Relaxed structures from a DFT study of atomic F adsorbed on bare Rh(111)

They can include metastable forms and reference structures, such as a clean host or a free molecule. Learned potentials proposed many of the starting structures, and made any amorphous part.

A slab (FRh64), relaxed in r2SCAN+rVV10 with the first 32 atoms held:
65
Lattice="10.7142 0 0 -5.3571 9.2788 0 0 0 23" pbc="T T F"
Rh 0 1.546 5
Rh 2.679 1.546 5
Rh 5.357 1.546 5
Rh 8.036 1.546 5
Rh -1.339 3.866 5
Rh 1.339 3.866 5
Rh 4.018 3.866 5
Rh 6.696 3.866 5
Rh -2.679 6.186 5
Rh 0 6.186 5
Rh 2.679 6.186 5
Rh 5.357 6.186 5
Rh -4.018 8.506 5
Rh -1.339 8.506 5
Rh 1.339 8.506 5
Rh 4.018 8.506 5
Rh 1.339 0.773 7.187
Rh 4.018 0.773 7.187
Rh 6.696 0.773 7.187
Rh 9.375 0.773 7.187
Rh 0 3.093 7.187
Rh 2.679 3.093 7.187
Rh 5.357 3.093 7.187
Rh 8.036 3.093 7.187
Rh -1.339 5.413 7.187
Rh 1.339 5.413 7.187
Rh 4.018 5.413 7.187
Rh 6.696 5.413 7.187
Rh -2.679 7.732 7.187
Rh 0 7.732 7.187
Rh 2.679 7.732 7.187
Rh 5.357 7.732 7.187
Rh 2.677 0.004 9.334
Rh 5.351 0.002 9.336
Rh 8.031 0.002 9.329
Rh 10.71 0.001 9.331
Rh 1.336 2.324 9.336
Rh 4.014 2.321 9.336
Rh 6.691 2.324 9.336
Rh -0.005 4.642 9.327
Rh 2.674 4.64 9.336
Rh 5.352 4.639 9.334
Rh 8.032 4.642 9.328
Rh -1.344 6.961 9.328
Rh 4.015 6.962 9.331
Rh -1.342 2.348 9.374
Rh -3.997 6.947 9.372
Rh 1.313 6.948 9.374
Rh -0.001 1.539 11.49
Rh 2.67 1.549 11.491
Rh 5.354 1.548 11.49
Rh 8.027 1.54 11.489
Rh -1.346 3.835 11.507
Rh 1.359 3.854 11.485
Rh 4.011 3.871 11.491
Rh 6.662 3.856 11.486
Rh -2.719 6.209 11.509
Rh 0.024 6.207 11.507
Rh 2.685 6.19 11.49
Rh 5.337 6.191 11.491
Rh -4.032 8.52 11.491
Rh -1.347 8.54 11.486
Rh 1.34 8.517 11.489
Rh 4.013 8.508 11.486
F -1.363 5.428 13.062

A slab (FRh64), relaxed in r2SCAN+rVV10 with the first 32 atoms held:
65
Lattice="10.7142 0 0 -5.3571 9.2788 0 0 0 23" pbc="T T F"
Rh 0 1.546 5
Rh 2.679 1.546 5
Rh 5.357 1.546 5
Rh 8.036 1.546 5
Rh -1.339 3.866 5
Rh 1.339 3.866 5
Rh 4.018 3.866 5
Rh 6.696 3.866 5
Rh -2.679 6.186 5
Rh 0 6.186 5
Rh 2.679 6.186 5
Rh 5.357 6.186 5
Rh -4.018 8.506 5
Rh -1.339 8.506 5
Rh 1.339 8.506 5
Rh 4.018 8.506 5
Rh 1.339 0.773 7.187
Rh 4.018 0.773 7.187
Rh 6.696 0.773 7.187
Rh 9.375 0.773 7.187
Rh 0 3.093 7.187
Rh 2.679 3.093 7.187
Rh 5.357 3.093 7.187
Rh 8.036 3.093 7.187
Rh -1.339 5.413 7.187
Rh 1.339 5.413 7.187
Rh 4.018 5.413 7.187
Rh 6.696 5.413 7.187
Rh -2.679 7.732 7.187
Rh 0 7.732 7.187
Rh 2.679 7.732 7.187
Rh 5.357 7.732 7.187
Rh 2.676 0.007 9.334
Rh 5.35 0.007 9.335
Rh 8.031 0.004 9.335
Rh 10.709 0.003 9.335
Rh 1.337 2.324 9.336
Rh 6.69 2.323 9.337
Rh 9.369 2.322 9.335
Rh 0 4.641 9.335
Rh 8.026 4.642 9.335
Rh -1.345 6.962 9.332
Rh 1.338 6.958 9.335
Rh 4.013 6.959 9.336
Rh 6.688 6.958 9.334
Rh 4.013 2.337 9.358
Rh 2.684 4.636 9.355
Rh 5.34 4.634 9.358
Rh -0.01 1.548 11.489
Rh 2.663 1.535 11.486
Rh 5.361 1.532 11.489
Rh 8.032 1.548 11.49
Rh -1.349 3.871 11.488
Rh 1.307 3.871 11.489
Rh 4.01 3.871 11.542
Rh 6.71 3.87 11.489
Rh -2.683 6.193 11.488
Rh -0.015 6.194 11.488
Rh 2.658 6.211 11.489
Rh 5.359 6.205 11.486
Rh -4.025 8.509 11.488
Rh -1.348 8.506 11.488
Rh 1.33 8.511 11.488
Rh 4.012 8.513 11.489
F 3.877 3.934 13.468

A slab (FRh64), relaxed in rev-vdW-DF2 with the first 32 atoms held:
65
Lattice="10.7806 0 0 -5.3903 9.3363 0 0 0 23.1426" pbc="T T F"
Rh 0 1.556 5.031
Rh 2.696 1.556 5.031
Rh 5.39 1.556 5.031
Rh 8.086 1.556 5.031
Rh -1.347 3.89 5.031
Rh 1.347 3.89 5.031
Rh 4.043 3.89 5.031
Rh 6.737 3.89 5.031
Rh -2.696 6.224 5.031
Rh 0 6.224 5.031
Rh 2.696 6.224 5.031
Rh 5.39 6.224 5.031
Rh -4.043 8.559 5.031
Rh -1.347 8.559 5.031
Rh 1.347 8.559 5.031
Rh 4.043 8.559 5.031
Rh 1.347 0.778 7.232
Rh 4.043 0.778 7.232
Rh 6.737 0.778 7.232
Rh 9.433 0.778 7.232
Rh 0 3.112 7.232
Rh 2.696 3.112 7.232
Rh 5.39 3.112 7.232
Rh 8.086 3.112 7.232
Rh -1.347 5.447 7.232
Rh 1.347 5.447 7.232
Rh 4.043 5.447 7.232
Rh 6.738 5.447 7.232
Rh -2.696 7.78 7.232
Rh 0 7.78 7.232
Rh 2.696 7.78 7.232
Rh 5.39 7.78 7.232
Rh 2.692 0.026 9.43
Rh 5.387 0.003 9.396
Rh 8.082 0.002 9.397
Rh 10.776 0.003 9.396
Rh 1.344 2.336 9.39
Rh 4.038 2.337 9.39
Rh 6.733 2.335 9.396
Rh 9.428 2.334 9.394
Rh 0.019 4.657 9.428
Rh 2.691 4.67 9.39
Rh 5.367 4.658 9.43
Rh 8.083 4.671 9.391
Rh -1.351 7.003 9.391
Rh 1.345 7.006 9.394
Rh 4.038 7.005 9.396
Rh 6.734 7.005 9.39
Rh -0.031 1.546 11.557
Rh 2.69 1.525 11.576
Rh 5.41 1.545 11.556
Rh 8.08 1.561 11.563
Rh -1.366 3.894 11.562
Rh 1.31 3.912 11.578
Rh 4.067 3.911 11.576
Rh 6.745 3.894 11.561
Rh -2.699 6.226 11.559
Rh -0.013 6.238 11.562
Rh 5.393 6.235 11.56
Rh 2.689 6.256 11.557
Rh -4.051 8.551 11.56
Rh -1.347 8.55 11.562
Rh 1.341 8.561 11.563
Rh 4.039 8.56 11.562
F 2.675 3.122 13.16

A slab (FRh64), relaxed in vdW-DF2 with the first 32 atoms held:
65
Lattice="11.1738 0 0 -5.5869 9.6768 0 0 0 23.9867" pbc="T T F"
Rh 0 1.612 5.214
Rh 2.794 1.612 5.214
Rh 5.587 1.612 5.214
Rh 8.381 1.612 5.214
Rh -1.396 4.032 5.214
Rh 1.396 4.032 5.214
Rh 4.19 4.032 5.214
Rh 6.983 4.032 5.214
Rh -2.794 6.451 5.214
Rh 0 6.451 5.214
Rh 2.794 6.451 5.214
Rh 5.587 6.451 5.214
Rh -4.19 8.871 5.214
Rh -1.396 8.871 5.214
Rh 1.396 8.871 5.214
Rh 4.19 8.871 5.214
Rh 1.396 0.806 7.495
Rh 4.19 0.806 7.495
Rh 6.983 0.806 7.495
Rh 9.777 0.806 7.495
Rh 0 3.226 7.495
Rh 2.794 3.226 7.495
Rh 5.587 3.226 7.495
Rh 8.381 3.226 7.495
Rh -1.396 5.645 7.495
Rh 1.396 5.645 7.495
Rh 4.19 5.645 7.495
Rh 6.983 5.645 7.495
Rh -2.794 8.064 7.495
Rh 0 8.064 7.495
Rh 2.794 8.064 7.495
Rh 5.587 8.064 7.495
Rh 5.582 0.005 9.734
Rh 8.376 0.003 9.734
Rh 11.168 0.004 9.734
Rh 1.393 2.422 9.73
Rh 4.183 2.423 9.729
Rh 6.977 2.421 9.733
Rh 9.772 2.419 9.732
Rh 2.789 4.84 9.73
Rh 8.377 4.841 9.727
Rh -1.401 7.259 9.727
Rh 1.394 7.262 9.732
Rh 4.183 7.261 9.734
Rh 6.98 7.26 9.725
Rh 2.789 0.031 9.777
Rh 0.025 4.824 9.776
Rh 5.558 4.827 9.777
Rh -0.04 1.599 11.976
Rh 2.785 1.557 12.004
Rh 5.61 1.599 11.975
Rh 8.373 1.619 11.983
Rh -1.422 4.036 11.983
Rh 6.993 4.037 11.982
Rh 1.336 4.067 12.007
Rh 4.235 4.067 12.003
Rh -2.798 6.454 11.976
Rh -0.016 6.471 11.983
Rh 2.786 6.493 11.976
Rh 5.592 6.467 11.98
Rh -4.201 8.858 11.98
Rh -1.396 8.86 11.982
Rh 1.388 8.874 11.983
Rh 4.184 8.874 11.983
F 2.753 3.248 13.59

A slab (FRh64), relaxed in RPBE with the first 32 atoms held:
65
Lattice="10.8985 0 0 -5.4492 9.4384 0 0 0 23.3956" pbc="T T F"
Rh 0 1.573 5.086
Rh 2.725 1.573 5.086
Rh 5.449 1.573 5.086
Rh 8.174 1.573 5.086
Rh -1.362 3.933 5.086
Rh 1.362 3.933 5.086
Rh 4.087 3.933 5.086
Rh 6.811 3.933 5.086
Rh -2.725 6.292 5.086
Rh 0 6.292 5.086
Rh 2.725 6.292 5.086
Rh 5.449 6.292 5.086
Rh -4.087 8.652 5.086
Rh -1.362 8.652 5.086
Rh 1.362 8.652 5.086
Rh 4.087 8.652 5.086
Rh 1.362 0.786 7.311
Rh 4.087 0.786 7.311
Rh 6.811 0.786 7.311
Rh 9.536 0.786 7.311
Rh 0 3.146 7.311
Rh 2.725 3.146 7.311
Rh 5.449 3.146 7.311
Rh 8.174 3.146 7.311
Rh -1.362 5.506 7.311
Rh 1.362 5.506 7.311
Rh 4.087 5.506 7.311
Rh 6.811 5.506 7.311
Rh -2.725 7.865 7.311
Rh 0 7.865 7.311
Rh 2.725 7.865 7.311
Rh 5.449 7.865 7.311
Rh 2.72 0.029 9.532
Rh 5.445 0.004 9.495
Rh 8.17 0.002 9.496
Rh 10.892 0.004 9.495
Rh 1.358 2.363 9.491
Rh 4.081 2.363 9.49
Rh 6.806 2.361 9.495
Rh 9.53 2.36 9.493
Rh 0.02 4.708 9.53
Rh 2.72 4.722 9.491
Rh 5.423 4.709 9.532
Rh 8.17 4.723 9.49
Rh -1.367 7.081 9.491
Rh 1.359 7.084 9.494
Rh 4.08 7.082 9.495
Rh 6.807 7.082 9.489
Rh 2.717 1.542 11.701
Rh -0.035 1.562 11.678
Rh 5.47 1.561 11.678
Rh 8.166 1.579 11.686
Rh -1.383 3.938 11.684
Rh 6.818 3.938 11.684
Rh 1.323 3.955 11.702
Rh 4.11 3.955 11.701
Rh -2.73 6.295 11.681
Rh -0.015 6.307 11.684
Rh 2.717 6.328 11.678
Rh 5.451 6.304 11.682
Rh -4.097 8.645 11.682
Rh -1.363 8.644 11.684
Rh 1.354 8.655 11.686
Rh 4.082 8.655 11.685
F 2.701 3.159 13.331
